Relaxed structures from a DFT study of these cases:
- bis(cyclopentadienyl)ruthenium adsorbed on a full inhibitor layer of acetylacetone (enol) (bound by Hacac → C5H7O2* + ½ H2; 3.4 per nm²) on bare TiN(100)
- the reaction RuCp2 → C10H9Ru* + H* (by C-H scission, with the H going to the surface's N; RuCp2 = bis(cyclopentadienyl)ruthenium) at a full inhibitor layer of acetylacetone (enol) (bound by Hacac → C5H7O2* + ½ H2; 3.4 per nm²) on bare TiN(100)
- the reaction RuCp2 → C10H9Ru* + H* (by C-H scission, on the surface's metal atoms; RuCp2 = bis(cyclopentadienyl)ruthenium) at a full inhibitor layer of acetylacetone (enol) (bound by Hacac → C5H7O2* + ½ H2; 3.4 per nm²) on bare TiN(100)
- the reaction [C5H7O2]* + RuCp2 → C5H5* + [C5H7O2]Ru(C5H5)* (RuCp2 = bis(cyclopentadienyl)ruthenium) at a full inhibitor layer of acetylacetone (enol) (bound by Hacac → C5H7O2* + ½ H2; 3.4 per nm²) on bare TiN(100)
- bis(cyclopentadienyl)ruthenium adsorbed on a full inhibitor layer of acetylacetone (enol) (bound by Hacac → C5H7O2* + ½ H2; 3.4 per nm²), less one molecule per cell, on bare TiN(100)
- the reaction RuCp2 → C10H9Ru* + H* (by C-H scission, with the H going to the surface's N; RuCp2 = bis(cyclopentadienyl)ruthenium) at a full inhibitor layer of acetylacetone (enol) (bound by Hacac → C5H7O2* + ½ H2; 3.4 per nm²), less one molecule per cell, on bare TiN(100)
- the reaction [C5H7O2]* + RuCp2 → C5H5* + [C5H7O2]Ru(C5H5)* (RuCp2 = bis(cyclopentadienyl)ruthenium) at a full inhibitor layer of acetylacetone (enol) (bound by Hacac → C5H7O2* + ½ H2; 3.4 per nm²), less one molecule per cell, on bare TiN(100)

They can include metastable forms and reference structures, such as a clean host or a free molecule. Learned potentials proposed many of the starting structures, and made any amorphous part.

A slab (C40H52N80O12RuTi80), relaxed in r2SCAN+rVV10 with the first 80 atoms held:
265
Lattice="13.3585 0 0 0 13.3585 0 0 0 30" pbc="T T F"
N 0 0 6
N 6.679 0 6
Ti 4.676 0.668 6
Ti 11.355 0.668 6
N 2.672 1.336 6
N 9.351 1.336 6
Ti 0.668 2.004 6
Ti 7.347 2.004 6
N 5.343 2.672 6
N 12.023 2.672 6
Ti 3.34 3.34 6
Ti 10.019 3.34 6
N 1.336 4.008 6
N 8.015 4.008 6
Ti 6.011 4.676 6
Ti 12.691 4.676 6
N 4.008 5.343 6
N 10.687 5.343 6
Ti 2.004 6.011 6
Ti 8.683 6.011 6
N 0 6.679 6
N 6.679 6.679 6
Ti 4.676 7.347 6
Ti 11.355 7.347 6
N 2.672 8.015 6
N 9.351 8.015 6
Ti 0.668 8.683 6
Ti 7.347 8.683 6
N 5.343 9.351 6
N 12.023 9.351 6
Ti 3.34 10.019 6
Ti 10.019 10.019 6
N 1.336 10.687 6
N 8.015 10.687 6
Ti 6.011 11.355 6
Ti 12.691 11.355 6
N 4.008 12.023 6
N 10.687 12.023 6
Ti 2.004 12.691 6
Ti 8.683 12.691 6
Ti 0 0 8.112
Ti 6.679 0 8.112
N 4.676 0.668 8.112
N 11.355 0.668 8.112
Ti 2.672 1.336 8.112
Ti 9.351 1.336 8.112
N 0.668 2.004 8.112
N 7.347 2.004 8.112
Ti 5.343 2.672 8.112
Ti 12.023 2.672 8.112
N 3.34 3.34 8.112
N 10.019 3.34 8.112
Ti 1.336 4.008 8.112
Ti 8.015 4.008 8.112
N 6.011 4.676 8.112
N 12.691 4.676 8.112
Ti 4.008 5.343 8.112
Ti 10.687 5.343 8.112
N 2.004 6.011 8.112
N 8.683 6.011 8.112
Ti 0 6.679 8.112
Ti 6.679 6.679 8.112
N 4.676 7.347 8.112
N 11.355 7.347 8.112
Ti 2.672 8.015 8.112
Ti 9.351 8.015 8.112
N 0.668 8.683 8.112
N 7.347 8.683 8.112
Ti 5.343 9.351 8.112
Ti 12.023 9.351 8.112
N 3.34 10.019 8.112
N 10.019 10.019 8.112
Ti 1.336 10.687 8.112
Ti 8.015 10.687 8.112
N 6.011 11.355 8.112
N 12.691 11.355 8.112
Ti 4.008 12.023 8.112
Ti 10.687 12.023 8.112
N 2.004 12.691 8.112
N 8.683 12.691 8.112
N -0.001 0.002 10.242
N 6.678 0.001 10.241
Ti 4.639 0.658 10.221
Ti 11.319 0.657 10.221
Ti 0.701 2.004 10.229
Ti 7.379 2.004 10.228
N 5.343 2.671 10.235
N 12.023 2.671 10.236
Ti 3.309 3.335 10.232
Ti 9.988 3.336 10.23
Ti 6.045 4.686 10.216
Ti 12.724 4.686 10.216
N 4.009 5.34 10.242
N 10.688 5.341 10.241
Ti 1.983 6.021 10.225
Ti 8.661 6.022 10.225
Ti 4.672 7.352 10.232
Ti 11.351 7.352 10.232
Ti 0.696 8.668 10.223
Ti 7.376 8.669 10.223
N 5.344 9.35 10.241
N 12.023 9.351 10.242
Ti 3.313 10.035 10.224
Ti 9.993 10.036 10.225
Ti 6.017 11.349 10.232
Ti 12.696 11.349 10.233
Ti 2.026 12.683 10.228
Ti 8.706 12.682 10.228
N 2.672 1.333 10.269
N 9.352 1.333 10.267
N 1.335 4.011 10.26
N 8.014 4.011 10.259
N 6.672 6.686 10.258
N 13.352 6.685 10.258
N 2.678 8.015 10.261
N 9.358 8.016 10.261
N 1.33 10.687 10.263
N 8.01 10.687 10.263
N 4.015 12.017 10.259
N 10.694 12.017 10.261
Ti 5.339 2.672 12.207
Ti 12.017 2.672 12.206
Ti 4.008 5.35 12.223
Ti 10.686 5.351 12.22
Ti 5.345 9.349 12.221
Ti 12.024 9.35 12.221
Ti 0.001 13.35 12.218
Ti 6.679 13.349 12.217
N 4.7 0.673 12.324
N 11.38 0.675 12.324
N 0.653 1.998 12.342
N 7.332 1.997 12.337
N 5.985 4.672 12.304
N 12.664 4.671 12.307
N 2.019 6.008 12.304
N 8.698 6.007 12.304
N 4.673 7.345 12.327
N 11.352 7.345 12.327
N 0.656 8.686 12.294
N 7.335 8.686 12.293
N 3.353 10.01 12.297
N 10.033 10.011 12.3
N 6.015 11.353 12.325
N 12.694 11.354 12.327
N 1.99 12.694 12.307
N 8.669 12.694 12.306
Ti 2.675 1.331 12.429
Ti 9.35 1.332 12.422
N 3.357 3.351 12.362
N 10.035 3.352 12.361
Ti 1.343 4.003 12.39
Ti 8.022 4.004 12.389
Ti 0.008 6.673 12.396
Ti 6.687 6.673 12.397
Ti 2.679 8.019 12.423
Ti 9.358 8.018 12.422
Ti 1.337 10.68 12.428
Ti 8.016 10.68 12.429
Ti 4.004 12.024 12.406
Ti 10.684 12.027 12.41
O 2.808 1.248 14.419
O 9.477 1.24 14.404
O 1.075 4.183 14.373
O 7.737 4.178 14.37
O 6.582 6.777 14.393
O 13.262 6.771 14.392
O 2.617 8.04 14.373
O 9.296 8.036 14.371
O 1.341 10.646 14.379
O 8.02 10.645 14.381
O 4.046 11.993 14.365
O 10.725 12.006 14.378
H 5.577 2.199 14.788
H 12.334 2.175 14.858
H 0.663 1.87 15.242
H 7.258 1.851 15.183
C 0.133 3.947 15.193
C 6.769 3.94 15.161
C 6.421 2.503 15.426
C 10.041 1.29 15.544
C 13.173 2.507 15.486
C 6.082 6.317 15.466
C 12.775 6.319 15.473
C 3.351 1.259 15.571
H 10.275 3.404 15.628
C 2.284 8.089 15.597
C 8.962 8.082 15.594
C 1.424 10.457 15.631
C 8.108 10.453 15.633
C 4.261 12.276 15.58
C 10.935 12.302 15.59
H 3.299 3.388 15.724
C 6.028 4.951 15.791
C 12.748 4.957 15.82
H 4.858 8.001 15.934
H 11.538 8 15.918
H 5.477 10.553 15.935
H 3.238 6.209 15.952
H 9.923 6.206 15.955
H 12.138 10.577 15.974
H 0.39 12.289 16.036
C 4.035 0.181 16.149
C 10.716 0.219 16.144
H 7.059 12.275 16.065
C 1.788 9.24 16.229
C 8.472 9.235 16.229
C 9.922 2.597 16.277
H 8.218 6.219 16.339
H 6.085 2.343 16.45
C 3.185 2.52 16.378
H 1.541 6.237 16.369
C 2.46 6.827 16.396
C 9.132 6.816 16.389
C 5.576 7.345 16.432
C 12.256 7.352 16.428
C 4.708 11.135 16.447
H 12.846 2.355 16.514
H 8.873 2.813 16.481
C 11.372 11.171 16.475
C 1.137 11.646 16.506
C 7.827 11.641 16.511
H 5.41 4.661 16.632
H 3.857 10.464 16.598
H 10.517 10.506 16.632
H 2.045 12.244 16.613
H 8.729 12.253 16.591
H 12.144 4.676 16.674
H 6.421 7.976 16.721
H 13.095 7.99 16.717
H 2.173 2.569 16.788
H 4.362 0.315 17.172
H 11.052 0.366 17.163
H 3.892 2.57 17.206
H 10.479 2.604 17.214
H 5.128 6.905 17.321
H 11.804 6.918 17.317
H 1.698 9.193 17.309
H 8.382 9.186 17.309
H 2.694 7.037 17.441
H 9.346 7.02 17.439
H 5.072 11.466 17.418
H 11.735 11.512 17.443
H 7.528 11.343 17.516
H 0.805 11.352 17.501
H 8.495 0.957 18.26
C 7.595 1.406 18.653
H 8.077 3.595 18.682
C 7.373 2.801 18.874
C 6.404 0.708 19.019
H 6.255 13 18.962
C 6.043 2.964 19.372
C 5.444 1.669 19.464
H 5.573 3.901 19.63
H 4.442 1.455 19.803
Ru 7.185 1.742 20.767
H 9.764 0.695 21.659
C 8.841 1.107 22.033
H 9.26 3.306 22.104
C 8.574 2.49 22.269
H 7.558 12.654 22.321
C 7.672 0.366 22.384
C 6.682 1.291 22.838
C 7.24 2.604 22.767
H 6.742 3.52 23.043
H 5.689 1.041 23.177

A slab (C40H52N80O12RuTi80), relaxed in r2SCAN+rVV10 with the first 80 atoms held:
265
Lattice="13.3585 0 0 0 13.3585 0 0 0 30" pbc="T T F"
N 0 0 6
N 6.679 0 6
Ti 4.676 0.668 6
Ti 11.355 0.668 6
N 2.672 1.336 6
N 9.351 1.336 6
Ti 0.668 2.004 6
Ti 7.347 2.004 6
N 5.343 2.672 6
N 12.023 2.672 6
Ti 3.34 3.34 6
Ti 10.019 3.34 6
N 1.336 4.008 6
N 8.015 4.008 6
Ti 6.011 4.676 6
Ti 12.691 4.676 6
N 4.008 5.343 6
N 10.687 5.343 6
Ti 2.004 6.011 6
Ti 8.683 6.011 6
N 0 6.679 6
N 6.679 6.679 6
Ti 4.676 7.347 6
Ti 11.355 7.347 6
N 2.672 8.015 6
N 9.351 8.015 6
Ti 0.668 8.683 6
Ti 7.347 8.683 6
N 5.343 9.351 6
N 12.023 9.351 6
Ti 3.34 10.019 6
Ti 10.019 10.019 6
N 1.336 10.687 6
N 8.015 10.687 6
Ti 6.011 11.355 6
Ti 12.691 11.355 6
N 4.008 12.023 6
N 10.687 12.023 6
Ti 2.004 12.691 6
Ti 8.683 12.691 6
Ti 0 0 8.112
Ti 6.679 0 8.112
N 4.676 0.668 8.112
N 11.355 0.668 8.112
Ti 2.672 1.336 8.112
Ti 9.351 1.336 8.112
N 0.668 2.004 8.112
N 7.347 2.004 8.112
Ti 5.343 2.672 8.112
Ti 12.023 2.672 8.112
N 3.34 3.34 8.112
N 10.019 3.34 8.112
Ti 1.336 4.008 8.112
Ti 8.015 4.008 8.112
N 6.011 4.676 8.112
N 12.691 4.676 8.112
Ti 4.008 5.343 8.112
Ti 10.687 5.343 8.112
N 2.004 6.011 8.112
N 8.683 6.011 8.112
Ti 0 6.679 8.112
Ti 6.679 6.679 8.112
N 4.676 7.347 8.112
N 11.355 7.347 8.112
Ti 2.672 8.015 8.112
Ti 9.351 8.015 8.112
N 0.668 8.683 8.112
N 7.347 8.683 8.112
Ti 5.343 9.351 8.112
Ti 12.023 9.351 8.112
N 3.34 10.019 8.112
N 10.019 10.019 8.112
Ti 1.336 10.687 8.112
Ti 8.015 10.687 8.112
N 6.011 11.355 8.112
N 12.691 11.355 8.112
Ti 4.008 12.023 8.112
Ti 10.687 12.023 8.112
N 2.004 12.691 8.112
N 8.683 12.691 8.112
N -0.001 0.002 10.242
N 6.678 0.002 10.242
Ti 4.64 0.658 10.222
Ti 11.319 0.658 10.222
Ti 0.7 2.004 10.23
Ti 7.379 2.005 10.23
N 5.343 2.671 10.235
N 12.022 2.671 10.237
Ti 3.309 3.335 10.232
Ti 9.988 3.334 10.232
Ti 6.044 4.686 10.215
Ti 12.724 4.686 10.216
N 4.008 5.341 10.24
N 10.687 5.34 10.24
Ti 1.981 6.021 10.225
Ti 8.661 6.021 10.224
Ti 4.672 7.352 10.231
Ti 11.352 7.352 10.23
Ti 0.696 8.668 10.223
Ti 7.376 8.669 10.221
N 5.344 9.351 10.241
N 12.024 9.351 10.241
Ti 3.314 10.037 10.225
Ti 9.994 10.037 10.223
Ti 6.017 11.349 10.233
Ti 12.697 11.349 10.233
Ti 2.027 12.683 10.229
Ti 8.706 12.683 10.229
N 2.672 1.333 10.269
N 9.351 1.333 10.269
N 1.335 4.01 10.26
N 8.014 4.011 10.26
N 6.672 6.686 10.255
N 13.351 6.685 10.257
N 2.679 8.016 10.261
N 9.359 8.015 10.26
N 1.331 10.687 10.263
N 8.01 10.687 10.262
N 4.015 12.018 10.261
N 10.695 12.018 10.26
Ti 5.337 2.674 12.208
Ti 12.015 2.673 12.208
Ti 4.004 5.353 12.219
Ti 10.683 5.352 12.219
Ti 5.345 9.348 12.221
Ti 12.024 9.348 12.221
Ti 0 13.351 12.218
Ti 6.68 13.351 12.218
N 4.7 0.673 12.328
N 11.378 0.673 12.328
N 0.652 1.998 12.342
N 7.332 1.999 12.343
N 5.984 4.674 12.3
N 12.663 4.671 12.303
N 2.018 6.007 12.304
N 8.698 6.008 12.302
N 4.672 7.344 12.325
N 11.352 7.344 12.326
N 0.657 8.687 12.293
N 7.337 8.687 12.288
N 3.354 10.01 12.299
N 10.034 10.01 12.296
N 6.016 11.353 12.326
N 12.695 11.353 12.325
N 1.991 12.694 12.309
N 8.67 12.693 12.307
Ti 2.674 1.33 12.429
Ti 9.352 1.33 12.43
N 3.355 3.353 12.362
N 10.034 3.352 12.365
Ti 1.342 4 12.391
Ti 8.021 4.001 12.389
Ti 0.009 6.671 12.394
Ti 6.69 6.673 12.387
Ti 2.679 8.019 12.425
Ti 9.361 8.019 12.423
Ti 1.338 10.68 12.429
Ti 8.018 10.678 12.427
Ti 4.007 12.025 12.413
Ti 10.685 12.024 12.409
O 9.469 1.247 14.422
O 2.796 1.26 14.419
O 1.055 4.182 14.377
O 7.72 4.209 14.372
O 6.579 6.822 14.386
O 13.259 6.778 14.393
O 2.614 8.033 14.374
O 9.302 8.03 14.37
O 1.344 10.644 14.379
O 8.028 10.63 14.374
O 4.056 11.994 14.379
O 10.728 11.99 14.373
H 5.54 2.224 14.777
H 12.242 2.204 14.846
C 6.728 3.98 15.137
H 0.578 1.859 15.189
H 7.22 1.894 15.2
C 0.091 3.949 15.173
C 6.376 2.548 15.416
C 6.055 6.362 15.445
C 13.107 2.511 15.452
C 12.754 6.325 15.464
C 3.325 1.269 15.576
C 9.996 1.251 15.581
C 2.275 8.081 15.597
C 8.955 8.072 15.591
C 8.101 10.438 15.627
C 1.42 10.451 15.631
C 4.252 12.288 15.595
C 10.929 12.274 15.589
H 3.283 3.398 15.739
C 5.972 4.991 15.747
H 9.826 3.375 15.763
C 12.705 4.96 15.797
H 4.828 8.038 15.923
H 11.514 8.001 15.903
H 3.228 6.202 15.968
H 9.885 6.178 15.956
H 12.135 10.548 15.966
H 5.446 10.557 15.99
H 0.369 12.271 16.042
H 7.054 12.257 16.022
C 4.014 0.196 16.155
C 10.691 0.178 16.156
C 1.782 9.233 16.229
C 8.461 9.221 16.225
H 8.177 6.226 16.317
H 6.025 2.42 16.44
C 3.138 2.528 16.384
C 9.786 2.493 16.406
H 1.524 6.224 16.35
C 2.44 6.818 16.398
C 9.102 6.803 16.385
C 5.551 7.383 16.416
C 12.23 7.355 16.417
H 12.799 2.359 16.488
C 11.364 11.137 16.467
C 4.688 11.163 16.489
C 1.125 11.637 16.507
C 7.803 11.622 16.499
H 5.329 4.7 16.57
H 12.078 4.674 16.634
H 10.51 10.471 16.615
H 2.027 12.246 16.61
H 8.706 12.227 16.61
H 6.395 8.017 16.701
H 13.067 7.995 16.709
H 3.829 10.508 16.662
H 2.111 2.583 16.755
H 8.793 2.469 16.866
H 4.316 0.323 17.187
H 11.004 0.309 17.186
H 3.814 2.572 17.239
H 10.516 2.573 17.212
H 5.11 6.941 17.307
H 11.776 6.921 17.305
H 1.691 9.187 17.308
H 8.365 9.172 17.304
H 2.655 7.026 17.447
H 9.305 6.992 17.441
H 5.062 11.516 17.449
H 11.722 11.471 17.44
H 0.802 11.34 17.505
H 7.468 11.334 17.494
H 6.907 0.754 17.577
H 7.666 4.399 17.716
C 6.964 0.739 18.654
C 7.65 4.328 18.793
H 9.134 0.353 19.029
H 4.838 1.077 19.289
H 9.791 3.944 19.317
H 5.491 4.673 19.275
C 8.144 0.519 19.426
C 5.868 0.9 19.558
C 8.772 4.093 19.642
C 6.495 4.478 19.619
Ru 7.325 2.482 19.92
C 7.78 0.545 20.808
C 6.373 0.779 20.889
C 8.313 4.097 20.995
C 6.904 4.335 20.981
H 8.447 0.408 21.644
H 5.792 0.85 21.795
H 6.263 4.398 21.847
H 8.923 3.951 21.873

A slab (C30H42N80O12Ti80), relaxed in r2SCAN+rVV10 with the first 80 atoms held:
244
Lattice="13.3585 0 0 0 13.3585 0 0 0 25" pbc="T T F"
N 0 0 6
N 6.679 0 6
Ti 4.676 0.668 6
Ti 11.355 0.668 6
N 2.672 1.336 6
N 9.351 1.336 6
Ti 0.668 2.004 6
Ti 7.347 2.004 6
N 5.343 2.672 6
N 12.023 2.672 6
Ti 3.34 3.34 6
Ti 10.019 3.34 6
N 1.336 4.008 6
N 8.015 4.008 6
Ti 6.011 4.676 6
Ti 12.691 4.676 6
N 4.008 5.343 6
N 10.687 5.343 6
Ti 2.004 6.011 6
Ti 8.683 6.011 6
N 0 6.679 6
N 6.679 6.679 6
Ti 4.676 7.347 6
Ti 11.355 7.347 6
N 2.672 8.015 6
N 9.351 8.015 6
Ti 0.668 8.683 6
Ti 7.347 8.683 6
N 5.343 9.351 6
N 12.023 9.351 6
Ti 3.34 10.019 6
Ti 10.019 10.019 6
N 1.336 10.687 6
N 8.015 10.687 6
Ti 6.011 11.355 6
Ti 12.691 11.355 6
N 4.008 12.023 6
N 10.687 12.023 6
Ti 2.004 12.691 6
Ti 8.683 12.691 6
Ti 0 0 8.112
Ti 6.679 0 8.112
N 4.676 0.668 8.112
N 11.355 0.668 8.112
Ti 2.672 1.336 8.112
Ti 9.351 1.336 8.112
N 0.668 2.004 8.112
N 7.347 2.004 8.112
Ti 5.343 2.672 8.112
Ti 12.023 2.672 8.112
N 3.34 3.34 8.112
N 10.019 3.34 8.112
Ti 1.336 4.008 8.112
Ti 8.015 4.008 8.112
N 6.011 4.676 8.112
N 12.691 4.676 8.112
Ti 4.008 5.343 8.112
Ti 10.687 5.343 8.112
N 2.004 6.011 8.112
N 8.683 6.011 8.112
Ti 0 6.679 8.112
Ti 6.679 6.679 8.112
N 4.676 7.347 8.112
N 11.355 7.347 8.112
Ti 2.672 8.015 8.112
Ti 9.351 8.015 8.112
N 0.668 8.683 8.112
N 7.347 8.683 8.112
Ti 5.343 9.351 8.112
Ti 12.023 9.351 8.112
N 3.34 10.019 8.112
N 10.019 10.019 8.112
Ti 1.336 10.687 8.112
Ti 8.015 10.687 8.112
N 6.011 11.355 8.112
N 12.691 11.355 8.112
Ti 4.008 12.023 8.112
Ti 10.687 12.023 8.112
N 2.004 12.691 8.112
N 8.683 12.691 8.112
N -0.001 0.002 10.241
N 6.678 0.002 10.241
Ti 4.64 0.657 10.221
Ti 11.319 0.658 10.221
Ti 0.701 2.004 10.229
Ti 7.38 2.004 10.229
N 5.343 2.671 10.235
N 12.023 2.671 10.236
Ti 3.309 3.336 10.232
Ti 9.988 3.335 10.231
Ti 6.045 4.686 10.215
Ti 12.725 4.686 10.216
N 4.009 5.34 10.241
N 10.688 5.341 10.24
Ti 1.983 6.021 10.226
Ti 8.661 6.022 10.225
Ti 4.671 7.352 10.232
Ti 11.351 7.352 10.231
Ti 0.696 8.668 10.223
Ti 7.375 8.669 10.223
N 5.344 9.351 10.241
N 12.023 9.351 10.241
Ti 3.313 10.036 10.224
Ti 9.993 10.036 10.224
Ti 6.017 11.349 10.232
Ti 12.696 11.35 10.232
Ti 2.026 12.683 10.228
Ti 8.705 12.683 10.228
N 2.673 1.333 10.269
N 9.352 1.333 10.269
N 1.336 4.011 10.259
N 8.015 4.011 10.259
N 6.672 6.686 10.257
N 13.351 6.685 10.258
N 2.678 8.015 10.262
N 9.358 8.015 10.261
N 1.33 10.687 10.263
N 8.01 10.687 10.263
N 4.015 12.017 10.26
N 10.694 12.017 10.26
Ti 5.338 2.673 12.207
Ti 12.018 2.673 12.206
Ti 4.006 5.35 12.222
Ti 10.684 5.351 12.219
Ti 12.024 9.35 12.22
Ti 5.344 9.35 12.22
Ti 0 13.35 12.217
Ti 6.679 13.35 12.217
N 4.7 0.674 12.326
N 11.38 0.675 12.325
N 0.653 1.998 12.342
N 7.332 1.998 12.341
N 5.985 4.672 12.306
N 12.664 4.671 12.306
N 2.018 6.008 12.304
N 8.698 6.008 12.304
N 4.672 7.345 12.328
N 11.351 7.345 12.327
N 0.655 8.686 12.293
N 7.335 8.687 12.293
N 3.353 10.01 12.298
N 10.033 10.011 12.298
N 6.015 11.353 12.325
N 12.694 11.354 12.325
N 1.99 12.695 12.308
N 8.67 12.695 12.307
Ti 2.675 1.331 12.429
Ti 9.354 1.332 12.428
N 3.357 3.352 12.363
N 10.036 3.352 12.362
Ti 1.343 4.002 12.39
Ti 8.023 4.001 12.39
Ti 0.006 6.672 12.397
Ti 6.687 6.673 12.395
Ti 2.678 8.019 12.424
Ti 9.358 8.019 12.423
Ti 1.336 10.681 12.427
Ti 8.016 10.681 12.428
Ti 4.003 12.025 12.407
Ti 10.683 12.026 12.408
O 2.81 1.248 14.42
O 9.487 1.248 14.418
O 1.075 4.175 14.374
O 7.75 4.176 14.373
O 6.585 6.767 14.389
O 13.26 6.764 14.392
O 2.611 8.042 14.373
O 9.292 8.039 14.371
O 1.339 10.648 14.377
O 8.02 10.645 14.378
O 4.047 11.996 14.37
O 10.725 12 14.37
H 5.611 2.174 14.862
H 12.301 2.177 14.872
H 0.64 1.856 15.21
H 7.308 1.856 15.202
C 0.126 3.938 15.186
C 6.792 3.937 15.175
C 6.47 2.498 15.465
C 13.162 2.499 15.476
C 6.082 6.31 15.461
C 12.769 6.31 15.47
C 3.354 1.263 15.571
C 10.034 1.268 15.567
C 2.273 8.09 15.596
C 8.953 8.084 15.594
C 1.418 10.459 15.629
C 8.099 10.453 15.63
C 4.259 12.279 15.585
C 10.937 12.283 15.585
H 3.356 3.393 15.715
H 10.042 3.399 15.696
C 6.042 4.946 15.796
C 12.741 4.947 15.814
H 3.215 6.203 15.945
H 9.897 6.197 15.94
H 4.846 7.99 15.917
H 11.521 7.982 15.919
H 5.472 10.556 15.949
H 12.144 10.557 15.947
H 0.382 12.29 16.034
H 7.067 12.286 16.038
C 4.036 0.186 16.152
C 10.716 0.192 16.15
C 1.777 9.242 16.228
C 8.457 9.234 16.228
C 3.191 2.533 16.366
C 9.877 2.543 16.355
H 1.522 6.246 16.381
H 8.202 6.236 16.369
C 2.445 6.828 16.396
C 9.125 6.82 16.391
C 5.563 7.338 16.42
C 12.245 7.339 16.425
H 6.167 2.347 16.502
H 12.861 2.345 16.513
C 4.7 11.138 16.456
C 11.377 11.143 16.456
C 7.814 11.643 16.506
C 1.131 11.65 16.502
H 5.421 4.66 16.637
H 3.848 10.467 16.599
H 10.523 10.474 16.604
H 8.723 12.241 16.611
H 2.039 12.251 16.605
H 2.164 2.613 16.732
H 8.851 2.631 16.722
H 12.129 4.663 16.662
H 6.404 7.972 16.712
H 13.081 7.983 16.71
H 4.353 0.316 17.18
H 11.036 0.323 17.177
H 3.864 2.57 17.222
H 10.553 2.586 17.208
H 5.114 6.897 17.307
H 11.802 6.902 17.316
H 1.682 9.194 17.307
H 8.363 9.185 17.307
H 2.691 7.038 17.438
H 9.367 7.026 17.434
H 5.057 11.469 17.429
H 11.739 11.472 17.428
H 7.484 11.349 17.502
H 0.804 11.358 17.5
